Relaxed point defects in Ba3SiTeSe4 (I4/mcm)

Each is one defect in a periodic cell, named by the atoms that it adds and removes. Nearby atoms may have rearranged, and its site needn't be the most stable one. Unless it was free, the lattice is the bulk crystal's, which may come from another functional.

One Te vacancy (Ba24Se32Si8Te7, net moment 1 μB), relaxed in r2SCAN:
71
Lattice="-9.0591 -9.0591 0 0 -18.1183 0 -9.0591 -9.0591 14.1579" pbc="T T T"
Ba -7.576 -24.082 0
Ba -5.927 -19.528 0
Ba -3.095 -16.635 0
Ba -7.65 -14.986 0
Te -4.53 -13.589 0
Ba -1.409 -12.192 0
Ba -5.964 -10.542 0
Te 0 -9.059 0
Ba -3.132 -7.65 0
Te -4.53 -4.53 0
Ba -1.483 -3.095 0
Se -10.166 -24.122 2.116
Se -7.819 -21.368 2.13
Se -3.056 -19.226 2.116
Se -5.809 -16.878 2.13
Se -10.3 -14.868 2.13
Se -7.952 -12.115 2.116
Se -3.25 -10.3 2.13
Se -6.003 -7.952 2.116
Si -9.024 -22.708 3.515
Ba -9.059 -18.118 3.497
Si -4.469 -18.084 3.515
Si -9.094 -13.528 3.515
Si -4.59 -9.094 3.515
Ba -4.53 -13.589 3.59
Ba -9.059 -9.059 3.599
Ba -4.53 -4.53 3.59
Se -7.703 -23.884 4.939
Se -10.393 -21.476 4.859
Se -5.702 -19.452 4.859
Se -3.294 -16.762 4.939
Se -7.726 -14.761 4.859
Se -10.415 -12.353 4.939
Se -5.765 -10.415 4.939
Se -3.357 -7.726 4.859
Ba -12.174 -28.585 7.079
Ba -10.467 -24.063 7.079
Ba -7.629 -21.223 7.079
Ba -12.164 -19.548 7.079
Te -9.059 -18.118 7.079
Ba -5.955 -16.688 7.079
Ba -10.489 -15.014 7.079
Te -4.53 -13.589 7.079
Ba -7.651 -12.174 7.079
Te -9.059 -9.059 7.079
Ba -5.945 -7.651 7.079
Te -4.53 -4.53 7.079
Se -12.353 -25.821 9.219
Se -7.703 -23.884 9.219
Se -14.825 -19.475 9.219
Se -10.415 -12.353 9.219
Se -14.761 -28.511 9.299
Se -10.393 -21.476 9.299
Se -12.416 -16.785 9.299
Se -7.726 -14.761 9.299
Si -13.528 -27.143 10.643
Si -9.024 -22.708 10.643
Ba -13.589 -22.648 10.568
Si -13.649 -18.153 10.643
Ba -13.589 -13.589 10.568
Si -9.094 -13.528 10.643
Ba -9.059 -9.059 10.559
Ba -9.059 -18.118 10.661
Se -12.115 -28.285 12.042
Se -14.868 -25.937 12.028
Se -10.166 -24.122 12.042
Se -7.819 -21.368 12.028
Se -12.309 -19.359 12.028
Se -15.062 -17.011 12.042
Se -10.3 -14.868 12.028
Se -7.952 -12.115 12.042
